Relaxed surfaces of AgInSe2 (I-42d)

Miller indices refer to the conventional cell with roughly a = 6.1 Å, c = 11.7 Å. A slab's termination, or an adsorbate's site, needn't be the most stable one. Unless it was free, the lattice is the bulk crystal's, which may come from another functional.

A (101) slab (6 Ag, 6 In and 12 Se atoms), relaxed in r2SCAN+rVV10 with the first 10 atoms held:
24
Lattice="6.0783 0 0 -3.0391 6.5702 0 0 0 29.8574" pbc="T T F"
Se 1.52 5.771 11.88
Ag 3.039 3.759 12.589
Se 1.479 1.765 13.263
Ag 0 6.341 13.936
Se -1.52 4.328 14.645
In 0 2.353 15.283
Se 4.599 0.359 15.957
In 3.039 4.935 16.631
Se 1.52 2.96 17.269
Ag 3.039 0.947 17.978
Se 1.072 4.525 7.452
Ag 2.938 5.984 8.127
Ag 2.75 3.186 8.838
Se 1.68 0.722 9.246
In 0.127 5.165 9.744
Se -1.437 3.221 10.558
In 0.018 1.162 11.206
Se -1.584 5.523 18.686
Ag 0.254 3.767 19.447
Se 4.719 1.636 19.922
In 3.023 6.097 20.777
In 2.672 2.036 21.375
Se 1.466 4.251 21.693
Se 1.649 0.124 22.623

A (110) slab (6 Ag, 6 In and 12 Se atoms), relaxed in r2SCAN+rVV10:
24
Lattice="7.239 0 0 -2.1354 6.9169 0 0 0 25.2019" pbc="T T F"
Se -0.908 6.005 6.595
Se 3.677 2.633 7.19
In 5.892 3.825 7.716
Ag 3.216 0.076 7.863
Ag -1.796 6.677 8.927
Se 0.107 2.45 9.326
In 2.515 3.424 9.355
Se 2.834 6.011 9.497
Se -0.895 6.105 11.408
Se 3.718 2.582 11.514
Ag -1.035 3.474 11.491
In 1.576 6.906 11.598
In -2.044 6.906 13.604
Se 0.099 2.582 13.688
Ag 2.584 3.474 13.711
Se 2.725 6.105 13.794
Se -0.786 6.011 15.705
In 6.135 3.424 15.846
Se 3.727 2.45 15.876
Ag 1.823 6.677 16.275
Ag 6.835 0.076 17.339
In 2.273 3.825 17.486
Se 0.057 2.633 18.012
Se 2.712 6.005 18.607

A (211) slab (8 Ag, 8 In and 16 Se atoms), relaxed in r2SCAN+rVV10 with the first 14 atoms held:
32
Lattice="7.239 0 0 -0.4164 11.2304 0 0 0 25.9464" pbc="T T F"
Se 5.876 3.161 10.805
In 6.823 9.585 11.171
Se 4.392 10.352 11.519
Ag 5.755 5.568 11.833
Se 3.29 6.377 12.199
Ag 4.687 1.55 12.494
Se 2.223 2.381 12.808
In 3.203 8.763 13.156
Se 0.772 9.552 13.452
In 2.135 4.745 13.818
Se 6.944 5.512 14.166
Ag 1.068 0.728 14.48
Se 5.842 1.537 14.846
Ag 6.823 7.941 15.142
Se 4.577 1.09 6.978
Ag 6.672 0.405 8.09
In 4.329 2.837 8.785
Se 2.142 4.144 8.838
Ag 3.634 11.023 9.16
Se 0.938 11.208 9.581
Se 6.474 7.378 9.93
In 1.105 2.43 10.463
Ag 1.37 6.212 10.475
In 5.352 3.94 15.342
Se 4.368 8.866 15.43
Se 3.133 4.72 16.223
Ag 2.567 7.363 16.461
In 4.068 11.221 16.585
Se 2.106 0.871 16.916
Se 0.402 7.66 17.688
In 0.209 10.141 17.678
Se 5.401 11.205 18.728

A (001) slab (12 Ag, 12 In and 24 Se atoms), relaxed in r2SCAN+rVV10 with the first 28 atoms held:
48
Lattice="8.596 0 0 0 8.596 0 0 0 31.8751" pbc="T T F"
Se 8.568 2.121 11.569
Se 4.326 2.177 11.569
Se 4.27 6.419 11.569
Se 0.028 6.475 11.569
In 0 0 13.025
Ag 4.298 0 13.025
Ag 0 4.298 13.025
In 4.298 4.298 13.025
Se 2.121 0.028 14.481
Se 2.177 4.27 14.481
Se 6.419 4.326 14.481
Se 6.475 8.568 14.481
In 2.149 2.149 15.938
Ag 6.447 2.149 15.938
Ag 2.149 6.447 15.938
In 6.447 6.447 15.938
Se 4.27 2.121 17.394
Se 0.028 2.177 17.394
Se 8.568 6.419 17.394
Se 4.326 6.475 17.394
Ag 0 0 18.85
In 4.298 0 18.85
In 0 4.298 18.85
Ag 4.298 4.298 18.85
Se 6.419 0.028 20.306
Se 2.121 4.326 20.306
Se 6.475 4.27 20.306
Se 2.177 8.568 20.306
In 4.298 0 6.436
Ag 0 0 8.391
Se 6.146 0.167 8.576
Se 1.204 4.245 8.596
Se 7.392 4.351 8.596
Se 2.45 8.429 8.576
Ag 2.116 2.087 10.002
Ag 6.48 6.509 10.002
In 6.489 2.283 10.062
In 2.107 6.313 10.062
In 6.78 2.076 21.806
In 1.816 6.52 21.806
Ag 2.075 2.168 21.924
Ag 6.521 6.428 21.924
In 4.298 4.298 22.987
Se 4.5 1.911 23.261
Se 4.096 6.685 23.261
Se 0.027 1.837 23.514
Ag 0 4.298 23.528
Se 8.569 6.759 23.514

A (001) slab (6 Ag, 6 In and 12 Se atoms), relaxed in r2SCAN+rVV10:
24
Lattice="6.0783 0 0 0 6.0783 0 0 0 31.8751" pbc="T T F"
Se 1.146 4.003 6.791
Ag 0.868 5.889 8.399
In 2.572 3.481 8.711
Se 4.544 4.741 9.807
Se 1.513 1.55 10.123
Ag 5.848 3.153 11.407
In 3.12 0.023 11.511
Se 1.503 4.58 12.89
Se 4.567 1.529 13.032
In 0.074 0.022 14.441
Ag 3.023 3.155 14.463
Se 1.574 1.52 15.938
Se 4.68 4.559 15.938
In 0.074 3.017 17.434
Ag 3.023 5.963 17.412
Se 4.567 1.51 18.843
Se 1.503 4.537 18.985
In 3.12 3.017 20.364
Ag 5.848 5.964 20.468
Se 1.513 1.489 21.752
Se 4.544 4.377 22.068
In 2.572 5.636 23.164
Ag 0.868 3.229 23.476
Se 1.146 5.115 25.084

A (110) slab (10 Ag, 10 In and 20 Se atoms), relaxed in r2SCAN+rVV10 with the first 16 atoms held:
40
Lattice="7.239 0 0 -2.1354 6.9169 0 0 0 33.7978" pbc="T T F"
Se 2.673 6.075 13.647
In 0 0 13.675
Se 0.087 2.571 13.704
Ag 2.552 3.458 13.675
Ag 3.62 0 15.824
In -1.068 3.458 15.824
Se -0.98 6.029 15.796
Se 3.741 2.617 15.853
Se 0.121 2.617 17.945
Ag 0 0 17.973
In 2.552 3.458 17.973
Se 2.639 6.029 18.002
In 3.62 0 20.122
Se 3.707 2.571 20.094
Ag -1.068 3.458 20.122
Se -0.947 6.075 20.151
Se -1.005 6.029 6.601
Se 3.639 2.661 7.156
In 5.857 3.833 7.713
Ag 3.142 0.118 7.799
Ag -1.805 6.672 8.977
Se 0.08 2.469 9.327
In 2.48 3.461 9.319
Se 2.778 6.048 9.409
In 3.661 0.037 11.498
Se 3.706 2.623 11.469
Ag -1.037 3.511 11.5
Se -0.947 6.138 11.468
In 0.042 0.037 22.299
Se 0.086 2.623 22.329
Ag 2.582 3.511 22.298
Se 2.672 6.138 22.33
Se -0.842 6.048 24.389
Se 3.7 2.469 24.471
In 6.1 3.461 24.479
Ag 1.815 6.672 24.821
Ag 6.761 0.118 25.999
In 2.238 3.833 26.085
Se 0.019 2.661 26.642
Se 2.615 6.029 27.197
